Relaxed structures from a DFT study of one Fe atom on free-standing pristine monolayer 1T-PtSe2

They can include metastable forms and reference structures, such as a clean host or a free molecule. Learned potentials proposed many of the starting structures, and made any amorphous part.

A slab (1 Fe, 16 Pt and 32 Se atoms, net moment 2 μB), relaxed in r2SCAN+rVV10:
49
Lattice="14.737 0 0 -7.3685 12.7626 0 0 0 17" pbc="T T F"
Se 0.974 2.692 6.515
Se 4.617 2.655 6.55
Se 11.917 2.691 6.515
Se 6.445 5.851 6.534
Se 6.445 12.169 6.515
Se 8.274 2.655 6.55
Se -0.923 5.84 6.586
Se 2.763 5.864 6.55
Se 10.127 5.864 6.55
Se -2.759 9.044 6.58
Se 0.913 9.044 6.58
Se 4.593 9.033 6.55
Se 8.298 9.032 6.55
Se -4.616 12.237 6.586
Se -0.923 12.225 6.581
Se 2.77 12.237 6.586
Pt -0.923 1.596 7.727
Pt 2.776 1.622 7.894
Pt 6.446 1.597 7.892
Pt 10.115 1.622 7.895
Pt 0.949 4.787 7.895
Pt 4.602 4.786 7.868
Pt 8.288 4.786 7.868
Pt 11.942 4.787 7.895
Pt -0.923 7.975 7.909
Pt 2.761 7.977 7.892
Pt 6.445 7.979 7.868
Pt 10.129 7.977 7.892
Pt 4.618 11.142 7.895
Pt 8.273 11.142 7.894
Pt -2.767 11.169 7.909
Pt 0.921 11.169 7.909
Se 4.607 0.54 9.23
Se 8.284 0.54 9.231
Se 0.866 0.564 9.218
Se 12.025 0.564 9.218
Se -0.923 3.662 9.218
Se 2.779 3.734 9.222
Se 6.445 3.735 9.197
Se 10.112 3.734 9.222
Se -2.774 6.914 9.231
Se 0.928 6.914 9.23
Se 4.613 6.909 9.197
Se 8.278 6.908 9.198
Se -4.612 10.098 9.23
Se -0.923 10.105 9.235
Se 2.766 10.097 9.23
Se 6.446 10.084 9.223
Fe 13.814 1.596 10.485

A slab (1 Fe, 16 Pt and 32 Se atoms, net moment 2 μB), relaxed in r2SCAN+rVV10:
49
Lattice="14.737 0 0 -7.3685 12.7626 0 0 0 17" pbc="T T F"
Se 4.719 2.727 6.537
Se 8.175 2.724 6.54
Se 6.445 5.721 6.54
Se -0.923 5.853 6.642
Se 2.758 5.853 6.628
Se 10.133 5.853 6.627
Se -2.763 9.04 6.641
Se 0.917 9.04 6.642
Se -0.923 12.228 6.628
Se 0.858 2.629 6.685
Se 12.032 2.629 6.685
Se 4.6 9.108 6.685
Se 8.291 9.109 6.685
Se -4.664 12.195 6.684
Se 2.817 12.195 6.685
Se 6.445 12.232 6.792
Pt 2.795 1.616 7.885
Pt 6.446 1.605 7.936
Pt 10.095 1.617 7.887
Pt 4.611 4.783 7.936
Pt 8.28 4.783 7.935
Pt 6.446 7.938 7.887
Pt -2.764 4.787 7.966
Pt 0.918 4.786 7.967
Pt -4.607 7.978 7.966
Pt -0.923 7.978 7.968
Pt 2.761 7.978 7.967
Pt -2.766 11.168 7.966
Pt 0.92 11.168 7.967
Pt -0.923 1.601 8.107
Pt -6.445 11.166 8.106
Pt 4.599 11.166 8.106
Se 4.602 0.56 9.248
Se 2.784 3.709 9.249
Se 10.106 3.71 9.249
Se 8.265 6.901 9.249
Se 8.288 0.559 9.25
Se 6.446 3.724 9.273
Se -0.923 3.769 9.338
Se -2.772 6.91 9.288
Se 0.926 6.91 9.288
Se 4.626 6.901 9.25
Se -4.568 10.082 9.337
Se -0.923 10.113 9.288
Se 2.722 10.082 9.338
Se 0.96 0.556 9.514
Se 11.931 0.555 9.512
Se 6.445 10.059 9.512
Fe 6.446 12.233 10.463

A slab (1 Fe, 16 Pt and 32 Se atoms, net moment 2 μB), relaxed in r2SCAN+rVV10:
49
Lattice="14.737 0 0 -7.3685 12.7626 0 0 0 17" pbc="T T F"
Se 8.288 2.704 6.534
Se 11.968 2.717 6.55
Se 10.14 5.884 6.55
Se 8.288 9.022 6.515
Se -4.553 12.306 6.516
Se 6.391 12.307 6.515
Se 0.919 2.694 6.586
Se 4.606 2.717 6.551
Se -0.917 5.897 6.581
Se 2.755 5.898 6.581
Se 6.435 5.885 6.551
Se -2.774 9.089 6.586
Se 0.919 9.078 6.581
Se 4.612 9.089 6.587
Se -0.91 12.27 6.551
Se 2.748 12.27 6.551
Pt -6.449 11.212 7.728
Pt 2.791 1.64 7.895
Pt 6.444 1.639 7.868
Pt 10.131 1.639 7.868
Pt 13.784 1.64 7.894
Pt -2.766 4.83 7.893
Pt 0.919 4.828 7.91
Pt 4.604 4.83 7.893
Pt 8.288 4.832 7.868
Pt -0.925 8.022 7.91
Pt 2.763 8.022 7.91
Pt 6.46 7.995 7.895
Pt 10.115 7.995 7.894
Pt -2.75 11.237 7.895
Pt 0.919 11.212 7.893
Pt 4.588 11.237 7.895
Se 0.919 0.516 9.218
Se 4.621 0.586 9.223
Se 8.287 0.587 9.198
Se 11.954 0.586 9.222
Se -0.932 3.766 9.231
Se 2.77 3.766 9.231
Se 6.455 3.761 9.198
Se 10.12 3.761 9.198
Se 8.287 6.937 9.222
Se -2.771 6.95 9.231
Se 0.919 6.958 9.235
Se 4.608 6.95 9.231
Se -4.66 10.178 9.219
Se -0.919 10.156 9.231
Se 2.757 10.156 9.231
Se 6.5 10.18 9.219
Fe -6.449 11.213 10.485

A slab (1 Fe, 16 Pt and 32 Se atoms, net moment 2 μB), relaxed in r2SCAN+rVV10:
49
Lattice="14.737 0 0 -7.3685 12.7626 0 0 0 17" pbc="T T F"
Se 2.516 12.348 6.781
Se 8.256 2.675 6.915
Se -0.98 12.265 6.916
Se 12.021 2.643 7.016
Se 4.539 2.685 7
Se -0.909 5.849 7.012
Se 2.76 5.881 7.022
Se 6.414 5.945 7.026
Se 10.148 5.856 6.99
Se -2.759 9.036 7.01
Se 0.935 9.042 6.993
Se -4.65 12.239 7.034
Se 0.886 2.646 7.066
Se 8.323 9.048 7.135
Se 4.677 9.116 7.165
Se 6.459 12.198 7.176
Pt 10.074 1.616 8.239
Pt 4.401 11.28 8.246
Pt 6.413 1.623 8.261
Pt -2.754 4.78 8.328
Pt 4.594 4.815 8.337
Pt 8.279 4.792 8.274
Pt -0.904 7.98 8.329
Pt -2.764 11.174 8.313
Pt 0.866 11.194 8.261
Pt -0.929 1.624 8.44
Pt 2.753 1.609 8.358
Pt 0.921 4.801 8.355
Pt -4.561 7.95 8.375
Pt 2.776 8.009 8.359
Pt 6.497 7.972 8.483
Pt -6.334 11.111 8.495
Se 4.617 0.542 9.634
Se 8.246 0.561 9.562
Se 6.451 3.735 9.62
Se 10.104 3.724 9.612
Se -0.925 10.116 9.639
Se 2.689 10.177 9.626
Se 2.769 3.74 9.679
Se -0.923 3.776 9.71
Se 8.372 6.822 9.715
Se -2.722 6.889 9.67
Se 0.93 6.932 9.665
Se 4.592 6.916 9.714
Se 11.834 0.689 9.815
Se -4.456 10.049 9.754
Fe 6.203 11.844 9.807
Se 0.94 0.547 9.865
Se 7.031 9.72 10.219

A slab (1 Fe, 16 Pt and 32 Se atoms, net moment 2 μB), relaxed in r2SCAN+rVV10:
49
Lattice="14.737 0 0 -7.3685 12.7626 0 0 0 17" pbc="T T F"
Se 8.315 8.771 6.782
Se 6.454 5.815 6.916
Se 10.136 5.785 6.916
Se 4.544 2.587 7.025
Se 8.304 2.592 6.999
Se 11.994 2.62 7.034
Se -0.915 5.859 7.01
Se 2.753 5.864 6.99
Se -2.767 9.055 6.992
Se 0.92 9.055 7.012
Se 4.599 9.093 7.016
Se -0.942 12.216 7.021
Se 0.901 2.688 7.135
Se 2.796 12.21 7.066
Se -4.702 12.26 7.164
Se 6.474 12.261 7.176
Pt 6.462 7.92 8.239
Pt 8.298 10.938 8.245
Pt 6.432 1.575 8.337
Pt 8.287 4.747 8.261
Pt -2.764 4.786 8.312
Pt 4.609 4.777 8.274
Pt 10.14 7.919 8.261
Pt -0.929 7.993 8.329
Pt 2.768 7.991 8.328
Pt 10.129 1.584 8.357
Pt 0.925 4.841 8.375
Pt -2.794 11.166 8.358
Pt 0.912 11.163 8.354
Pt 4.589 11.15 8.44
Pt 2.747 1.644 8.482
Pt -0.925 1.726 8.496
Se 6.439 3.723 9.62
Se 10.121 3.732 9.634
Se -2.768 6.907 9.639
Se 4.622 6.892 9.612
Se 8.29 6.864 9.562
Se -4.627 10.007 9.625
Se 4.613 0.522 9.713
Se 8.276 0.532 9.678
Se 2.804 3.842 9.715
Se 0.924 6.965 9.67
Se -0.938 10.106 9.664
Se 2.721 10.079 9.71
Se -0.944 3.883 9.754
Se 6.385 9.907 9.815
Fe 6.907 12.216 9.807
Se 11.955 0.544 9.865
Se 0.965 1.232 10.218

A slab (1 Fe, 16 Pt and 32 Se atoms), relaxed in r2SCAN+rVV10:
49
Lattice="14.737 0 0 -7.3685 12.7626 0 0 0 17" pbc="T T F"
Se 0.919 2.656 6.321
Se 4.668 2.698 6.251
Se 8.288 2.67 6.286
Se 11.906 2.698 6.251
Se 6.453 5.846 6.287
Se 10.122 5.846 6.286
Se -0.918 5.85 6.309
Se 2.757 5.85 6.309
Se -2.763 9.046 6.309
Se 0.919 9.041 6.311
Se 4.601 9.045 6.309
Se 8.287 8.966 6.251
Se -4.61 12.234 6.32
Se -0.926 12.228 6.309
Se 2.764 12.228 6.309
Se 6.448 12.234 6.321
Pt 2.796 1.616 7.613
Pt 6.448 1.599 7.621
Pt 10.128 1.599 7.622
Pt 13.779 1.617 7.614
Pt 0.919 4.787 7.642
Pt 4.606 4.788 7.623
Pt 8.288 4.787 7.625
Pt 11.969 4.788 7.622
Pt -0.923 7.978 7.637
Pt 2.761 7.978 7.636
Pt 6.446 7.975 7.622
Pt 10.129 7.975 7.622
Pt 8.288 11.129 7.613
Pt -2.765 11.168 7.642
Pt 0.919 11.168 7.636
Pt 4.603 11.168 7.642
Fe 0.918 0.533 8.638
Se 4.599 0.547 8.956
Se 8.287 0.538 8.953
Se 11.976 0.547 8.957
Se -0.933 3.713 8.957
Se 2.771 3.713 8.957
Se 6.448 3.724 8.95
Se 10.127 3.725 8.951
Se -2.77 6.912 8.954
Se 0.919 6.911 8.964
Se 4.608 6.912 8.954
Se 8.288 6.912 8.951
Se -4.622 10.102 8.956
Se -0.925 10.106 8.964
Se 2.763 10.106 8.964
Se 6.46 10.102 8.956
Se 0.921 0.53 10.749

A slab (1 Fe, 16 Pt and 32 Se atoms, net moment 2 μB), relaxed in r2SCAN+rVV10:
49
Lattice="14.737 0 0 -7.3685 12.7626 0 0 0 17" pbc="T T F"
Se -3.979 12.541 6.782
Se 0.92 2.681 7.135
Fe 1.135 0.126 7.195
Se 4.731 2.758 7.246
Se 6.244 12.185 7.184
Se 8.334 2.681 7.33
Se 11.93 2.682 7.289
Se -0.93 5.86 7.322
Se 10.123 5.864 7.336
Se -2.769 9.027 7.287
Se -0.799 12.254 7.285
Se 6.438 5.85 7.361
Se 2.764 5.862 7.366
Se 0.916 9.046 7.38
Se 4.562 9.014 7.437
Se 8.194 9.01 7.375
Se 2.751 12.205 7.387
Pt 2.872 1.663 8.505
Pt -2.731 11.205 8.518
Pt 6.495 1.618 8.625
Pt 13.79 1.6 8.559
Pt 0.908 4.781 8.643
Pt 11.964 4.791 8.645
Pt 10.113 8.001 8.642
Pt 10.145 1.597 8.671
Pt 4.603 4.785 8.687
Pt 8.298 4.8 8.671
Pt 6.4 7.939 8.738
Pt -0.948 7.978 8.663
Pt 2.726 7.958 8.738
Pt 0.913 11.158 8.726
Pt 8.094 11.044 8.756
Pt 4.561 11.125 8.76
Se 0.958 0.523 9.823
Se -4.63 10.201 9.836
Se 4.619 0.562 9.865
Se -0.925 3.682 9.934
Se 8.295 0.547 10.009
Se 12.015 0.562 9.984
Se 2.738 3.684 9.966
Se 6.457 3.721 9.989
Se 10.142 3.73 9.988
Se -2.788 6.923 9.979
Se 0.869 6.866 10.001
Se 8.298 6.923 10.007
Se -1.015 10.119 9.975
Se 4.55 6.876 10.083
Se 2.735 10.079 10.084
Se 6.225 9.946 10.218

A slab (1 Fe, 16 Pt and 32 Se atoms, net moment 4 μB), relaxed in r2SCAN+rVV10:
49
Lattice="14.737 0 0 -7.3685 12.7626 0 0 0 17" pbc="T T F"
Se 11.807 2.054 6.834
Se 6.414 11.751 6.935
Se 1.218 2.841 6.974
Se -4.617 12.193 7.24
Se 4.632 2.636 7.266
Se 8.316 2.609 7.313
Se 6.489 5.78 7.293
Se 2.805 5.874 7.288
Se 4.581 8.943 7.284
Se 8.303 8.942 7.258
Se 2.698 12.118 7.306
Se 10.226 5.794 7.38
Se -0.941 5.955 7.368
Se -2.754 9.039 7.375
Se 0.898 9.028 7.391
Se -0.927 12.202 7.35
Pt -1.051 3.148 7.797
Fe 13.545 0.789 8.433
Pt 2.73 1.589 8.526
Pt 8.256 11.094 8.52
Pt 10.128 1.51 8.602
Pt 6.444 1.577 8.641
Pt 8.336 4.733 8.642
Pt 4.628 4.752 8.61
Pt 0.958 4.853 8.614
Pt 6.457 7.905 8.601
Pt 4.581 11.06 8.579
Pt 2.765 7.952 8.674
Pt 10.121 7.971 8.66
Pt 0.888 11.145 8.713
Pt -2.8 11.179 8.653
Pt -2.698 4.925 8.843
Pt -0.94 8.032 8.768
Se 0.862 0.517 9.809
Se 4.527 0.556 9.941
Se 10.201 3.639 9.937
Se 2.761 3.691 9.895
Se 6.449 10.037 9.899
Se 8.271 0.534 10.016
Se 6.461 3.697 9.95
Se 0.928 6.913 10.043
Se 4.625 6.865 9.959
Se 8.293 6.868 9.954
Se -4.668 10.14 9.956
Se 2.77 10.086 10.002
Se 11.833 0.353 10.056
Se -2.819 7.079 10.132
Se -0.98 10.169 10.068
Se -0.848 3.975 10.166

A slab (1 Fe, 16 Pt and 32 Se atoms, net moment 4 μB), relaxed in r2SCAN+rVV10:
49
Lattice="14.737 0 0 -7.3685 12.7626 0 0 0 17" pbc="T T F"
Se 1.083 2.755 6.986
Se 11.815 2.762 6.978
Se 6.456 12.045 6.978
Se 8.268 2.646 7.123
Se 6.41 5.83 7.122
Se 10.087 5.835 7.066
Se -0.931 5.867 7.131
Se -2.76 9.044 7.119
Se 4.581 9.032 7.124
Se 8.252 9.012 7.067
Se -4.598 12.217 7.131
Se 2.768 12.236 7.143
Se 4.583 2.641 7.151
Se 2.734 5.843 7.151
Se 0.917 9.048 7.152
Se -0.918 12.226 7.152
Fe -0.912 1.603 7.601
Pt 8.264 4.778 8.435
Pt 11.937 4.826 8.43
Pt 6.426 7.962 8.435
Pt 10.112 7.967 8.407
Pt 8.304 11.119 8.43
Pt 2.749 1.562 8.484
Pt 6.442 1.586 8.477
Pt 10.141 1.601 8.459
Pt 0.883 4.793 8.484
Pt 4.577 4.772 8.468
Pt -0.931 7.985 8.466
Pt 2.751 7.98 8.477
Pt -2.763 11.157 8.466
Pt 0.927 11.173 8.476
Pt 4.613 11.176 8.459
Se 8.279 6.909 9.746
Se 4.591 0.52 9.802
Se 8.314 0.544 9.795
Se 2.721 3.7 9.804
Se 6.433 3.72 9.787
Se 10.121 3.737 9.762
Se -2.801 6.923 9.758
Se 0.902 6.91 9.802
Se 4.594 6.904 9.787
Se -4.617 10.069 9.758
Se -0.92 10.106 9.803
Se 2.784 10.122 9.795
Se 6.453 10.091 9.762
Se 11.859 0.468 9.925
Se 1.179 0.268 10.022
Pt -0.746 1.698 9.969
Se -1.022 4.08 10.021

A slab (1 Fe, 16 Pt and 32 Se atoms, net moment 4 μB), relaxed in r2SCAN+rVV10:
49
Lattice="14.737 0 0 -7.3685 12.7626 0 0 0 17" pbc="T T F"
Se 1.076 2.762 6.978
Se 11.808 2.755 6.987
Se 6.435 12.045 6.978
Se 4.623 2.646 7.124
Se 2.804 5.835 7.067
Se 6.481 5.83 7.123
Se -0.915 5.867 7.131
Se 0.914 9.044 7.119
Se 4.639 9.012 7.067
Se 8.31 9.031 7.124
Se -4.614 12.236 7.144
Se 2.752 12.217 7.131
Se 8.308 2.641 7.151
Se 10.157 5.843 7.151
Se -2.763 9.048 7.152
Se -0.927 12.226 7.152
Fe 13.803 1.603 7.602
Pt 0.954 4.826 8.43
Pt 4.627 4.778 8.436
Pt 2.779 7.968 8.408
Pt 6.465 7.962 8.436
Pt 4.587 11.119 8.43
Pt 2.75 1.601 8.459
Pt 6.449 1.586 8.477
Pt 10.142 1.562 8.484
Pt -2.729 4.793 8.484
Pt 8.314 4.772 8.468
Pt -4.596 7.979 8.477
Pt -0.914 7.985 8.466
Pt -2.773 11.173 8.476
Pt 0.917 11.157 8.466
Pt 8.278 11.176 8.459
Se 4.612 6.909 9.746
Se 4.577 0.544 9.795
Se 8.3 0.52 9.802
Se 2.77 3.737 9.762
Se 6.459 3.72 9.788
Se 10.17 3.7 9.804
Se -2.748 6.91 9.802
Se 0.956 6.923 9.758
Se 8.297 6.904 9.788
Se -4.63 10.122 9.795
Se -0.925 10.106 9.803
Se 2.772 10.069 9.758
Se 6.438 10.091 9.762
Se 1.032 0.468 9.925
Se 11.713 0.269 10.022
Pt 13.637 1.699 9.97
Se -0.824 4.081 10.022

A slab (1 Fe, 16 Pt and 32 Se atoms, net moment 2 μB), relaxed in r2SCAN+rVV10:
49
Lattice="14.737 0 0 -7.3685 12.7626 0 0 0 17" pbc="T T F"
Se -4.47 12.303 6.525
Se 2.625 12.306 6.522
Se 6.45 12.28 6.547
Se 0.934 2.701 6.591
Se 4.609 2.668 6.609
Se 8.287 2.668 6.608
Se 11.963 2.701 6.591
Se -0.92 5.888 6.631
Se -0.92 12.254 6.602
Se 2.774 5.9 6.654
Se 10.123 5.899 6.654
Se 6.449 5.966 6.698
Se -2.785 9.056 6.662
Se 0.946 9.056 6.661
Se 4.698 9.047 6.8
Se 8.202 9.047 6.8
Pt 2.782 1.616 7.917
Pt 6.449 1.617 7.935
Pt 10.116 1.615 7.917
Pt -0.92 1.655 7.9
Pt -2.766 4.819 7.949
Pt 0.927 4.819 7.949
Pt -6.418 11.256 7.86
Pt 4.579 11.258 7.856
Pt 4.602 4.801 7.958
Pt 8.296 4.8 7.958
Pt -4.619 8.001 8.02
Pt -0.919 8.001 7.974
Pt 2.781 8.002 8.02
Pt -2.769 11.189 7.958
Pt 0.929 11.189 7.957
Pt 6.45 7.947 8.239
Se 0.867 0.57 9.283
Se 4.606 0.558 9.265
Se 8.291 0.558 9.264
Se 12.03 0.57 9.282
Se 2.76 3.728 9.267
Se 6.449 3.732 9.278
Se 10.137 3.728 9.267
Se -0.92 3.752 9.26
Se -2.753 6.931 9.302
Se 0.915 6.931 9.302
Se -0.92 10.13 9.3
Se -4.651 10.178 9.281
Se 2.813 10.18 9.278
Se 4.54 6.842 9.393
Se 8.359 6.841 9.394
Fe 6.446 11.25 9.462
Se 6.456 9.252 10.478

A slab (1 Fe, 16 Pt and 32 Se atoms, net moment 2 μB), relaxed in r2SCAN+rVV10:
49
Lattice="14.737 0 0 -7.3685 12.7626 0 0 0 17" pbc="T T F"
Se 8.148 8.572 6.918
Se -4.261 12.605 6.916
Pt -5.773 10.79 7.046
Se -2.788 9.066 7.13
Se 8.295 2.668 7.241
Se 10.128 5.783 7.209
Se -0.854 12.285 7.209
Se 6.312 12.321 7.179
Se 0.888 2.709 7.291
Se 4.599 2.736 7.266
Se 11.986 2.661 7.289
Se 6.388 5.834 7.266
Se -0.944 5.862 7.253
Se 2.734 5.878 7.303
Se 0.908 9.072 7.252
Se 4.556 9.061 7.291
Se 2.778 12.237 7.289
Pt 10.073 7.945 8.431
Pt -2.755 11.252 8.429
Pt -0.964 8.013 8.535
Pt -0.935 1.633 8.638
Pt 6.447 1.631 8.565
Pt 10.124 1.612 8.595
Pt 2.771 1.681 8.575
Pt 0.884 4.827 8.619
Pt 4.57 4.818 8.639
Pt 8.269 4.786 8.564
Pt 11.953 4.803 8.587
Pt 6.388 7.945 8.576
Pt 2.72 8.007 8.618
Pt 0.906 11.195 8.587
Pt 4.576 11.178 8.638
Fe 7.679 11.531 8.977
Se -4.806 10.232 9.476
Se 4.602 0.548 9.849
Se 8.269 0.56 9.909
Se 6.434 3.743 9.926
Se 10.107 3.743 9.909
Se 8.284 6.925 9.851
Se -2.818 6.988 9.854
Se 0.85 6.967 9.923
Se -1.004 10.132 9.853
Se 11.95 0.558 9.958
Se -0.951 3.773 9.957
Se 2.719 3.762 9.97
Se 4.558 6.949 9.97
Se 2.714 10.122 9.956
Se 0.961 0.767 10.083
Se 6.274 9.969 10.084

A slab (1 Fe, 16 Pt and 32 Se atoms, net moment 2 μB), relaxed in r2SCAN+rVV10:
49
Lattice="14.737 0 0 -7.3685 12.7626 0 0 0 17" pbc="T T F"
Se 11.856 2.743 6.529
Se 8.305 8.884 6.522
Se 8.291 2.66 6.611
Se 6.451 5.847 6.61
Se 10.123 5.841 6.604
Se 0.899 9.026 6.634
Se 4.585 9.015 6.595
Se 2.732 12.224 6.595
Se 6.415 12.212 6.55
Se 4.515 2.605 6.7
Se -0.913 5.826 6.664
Se 2.735 5.822 6.655
Se -2.778 9.057 6.663
Se -0.959 12.219 6.655
Se 0.968 2.583 6.802
Se -4.649 12.31 6.803
Pt 10.116 1.605 7.92
Pt 13.735 1.58 7.863
Pt 8.281 4.779 7.936
Pt 6.449 7.956 7.919
Pt 4.564 11.142 7.904
Pt 8.235 11.101 7.859
Pt 6.447 1.589 7.96
Pt 0.917 4.765 8.022
Pt 4.601 4.788 7.959
Pt 11.97 4.773 7.96
Pt -0.932 7.969 7.977
Pt 2.748 7.962 7.951
Pt 10.12 7.975 7.959
Pt -2.784 11.173 8.021
Pt 0.901 11.159 7.951
Pt 2.797 1.616 8.239
Se 8.297 0.53 9.27
Se 11.98 0.47 9.286
Se -0.95 3.649 9.284
Se 6.45 3.723 9.28
Se 10.119 3.714 9.267
Se -2.775 6.904 9.303
Se 0.912 6.917 9.304
Se 4.609 6.918 9.27
Se 8.278 6.904 9.265
Se -4.685 10.111 9.28
Se -0.923 10.093 9.304
Se 2.748 10.094 9.263
Se 6.398 10.136 9.285
Se 4.709 0.514 9.394
Se 2.801 3.822 9.395
Fe 7.306 12.722 9.466
Se 1.664 0.972 10.478

A slab (1 Fe, 16 Pt and 32 Se atoms, net moment 4 μB), relaxed in r2SCAN+rVV10:
49
Lattice="14.737 0 0 -7.3685 12.7626 0 0 0 17" pbc="T T F"
Se 8.291 8.883 6.987
Se -4.436 12.349 6.978
Se 6.281 12.349 6.978
Se 0.923 2.685 7.144
Se 4.605 2.716 7.124
Se 8.291 2.733 7.122
Se 11.978 2.716 7.124
Se -2.744 9.073 7.131
Se 0.923 9.068 7.12
Se 4.589 9.073 7.131
Se -0.912 12.309 7.068
Se 2.757 12.309 7.068
Se -0.913 5.882 7.153
Se 2.758 5.882 7.153
Se 6.442 5.91 7.151
Se 10.14 5.91 7.151
Fe -6.446 11.188 7.598
Pt 6.453 1.654 8.436
Pt 10.129 1.654 8.436
Pt -2.711 11.211 8.431
Pt 0.923 11.221 8.409
Pt 4.556 11.211 8.431
Pt -0.918 1.617 8.459
Pt 2.763 1.618 8.458
Pt -2.755 4.828 8.478
Pt 0.923 4.811 8.477
Pt 4.6 4.828 8.478
Pt 8.291 4.85 8.468
Pt -4.58 8.038 8.485
Pt -0.909 8.014 8.468
Pt 2.754 8.014 8.468
Pt 6.425 8.038 8.485
Se 8.291 0.575 9.746
Se 4.622 0.566 9.762
Se 11.96 0.566 9.762
Se -0.916 3.728 9.796
Se 2.761 3.728 9.796
Se 6.453 3.769 9.788
Se 10.129 3.769 9.788
Se 0.923 6.944 9.805
Se -2.757 6.963 9.803
Se 4.602 6.963 9.803
Se 8.291 6.994 9.803
Se -0.894 10.164 9.76
Se 2.739 10.164 9.76
Se 0.923 0.698 9.923
Se -4.246 10.045 10.022
Se 6.091 10.044 10.022
Pt 8.291 10.999 9.968

A slab (1 Fe, 16 Pt and 32 Se atoms, net moment 2 μB), relaxed in r2SCAN+rVV10:
49
Lattice="14.737 0 0 -7.3685 12.7626 0 0 0 17" pbc="T T F"
Se 1.402 2.792 6.915
Se 11.482 2.794 6.916
Pt -0.927 2.39 7.041
Se -0.928 5.836 7.128
Se 2.827 5.903 7.209
Se 6.442 5.873 7.241
Se 10.056 5.903 7.209
Se 6.441 12.096 7.185
Se 4.653 2.637 7.265
Se 8.23 2.637 7.265
Se -2.781 9.035 7.253
Se 0.926 9.035 7.253
Se 4.602 9.072 7.291
Se 8.281 9.073 7.292
Se -4.595 12.199 7.292
Se -0.927 12.214 7.303
Se 2.741 12.199 7.291
Pt 0.982 4.772 8.428
Pt 11.901 4.772 8.43
Pt -0.927 7.943 8.534
Pt 2.825 1.582 8.574
Pt 6.442 1.571 8.64
Pt 10.059 1.582 8.575
Pt 4.62 4.791 8.564
Pt 8.263 4.791 8.564
Pt 2.763 7.971 8.588
Pt 6.441 7.985 8.596
Pt 10.12 7.972 8.589
Pt -2.763 11.137 8.619
Pt 0.909 11.137 8.618
Pt -6.438 11.159 8.64
Pt 4.584 11.159 8.64
Fe 13.81 0.917 8.98
Se -0.927 3.509 9.48
Se 2.76 3.735 9.849
Se 10.123 3.734 9.85
Se 6.442 3.724 9.925
Se -2.741 6.848 9.854
Se 0.887 6.847 9.852
Se 4.603 6.903 9.909
Se 8.279 6.903 9.909
Se -0.927 10.038 9.923
Se 4.601 0.495 9.97
Se 8.282 0.495 9.97
Se -4.591 10.074 9.958
Se 2.737 10.073 9.958
Se 6.441 10.093 9.96
Se 1.129 0.473 10.085
Se 11.754 0.472 10.085

A slab (16 Pt and 32 Se atoms), relaxed in r2SCAN+rVV10:
48
Lattice="14.737 0 0 -7.3685 12.7626 0 0 0 17" pbc="T T F"
Se 1.157 2.797 6.99
Se 11.727 2.796 6.987
Se 6.441 11.951 6.987
Se 4.575 2.652 7.132
Se 8.306 2.654 7.131
Se -0.926 5.829 7.128
Se 2.74 5.83 7.133
Se 6.441 5.848 7.129
Se 10.14 5.829 7.13
Se -2.775 9.035 7.132
Se 0.922 9.035 7.133
Se 4.607 9.061 7.132
Se 8.274 9.061 7.13
Se -4.628 12.24 7.128
Se -0.927 12.237 7.133
Se 2.774 12.239 7.127
Pt 0.922 11.17 8.45
Pt 2.724 1.595 8.457
Pt 6.442 1.596 8.461
Pt 10.16 1.595 8.454
Pt 0.899 4.755 8.457
Pt 4.588 4.779 8.456
Pt 8.294 4.779 8.456
Pt 11.984 4.755 8.454
Pt -0.927 7.968 8.45
Pt 2.759 7.975 8.461
Pt 6.441 7.987 8.457
Pt 10.123 7.974 8.459
Pt -2.776 11.17 8.45
Pt 4.617 11.196 8.455
Pt 8.266 11.195 8.455
Se 4.588 0.52 9.8
Se 8.297 0.52 9.798
Se 2.744 3.713 9.793
Se 6.441 3.724 9.778
Se 10.14 3.713 9.791
Se -2.756 6.907 9.797
Se 0.9 6.907 9.8
Se 4.601 6.91 9.779
Se 8.282 6.911 9.777
Se -4.609 10.116 9.797
Se -0.927 10.102 9.769
Se 2.755 10.119 9.799
Se 6.442 10.119 9.792
Se 1.115 0.412 10.013
Se 11.773 0.418 10.009
Pt 13.813 1.596 9.959
Se -0.93 3.953 10.012
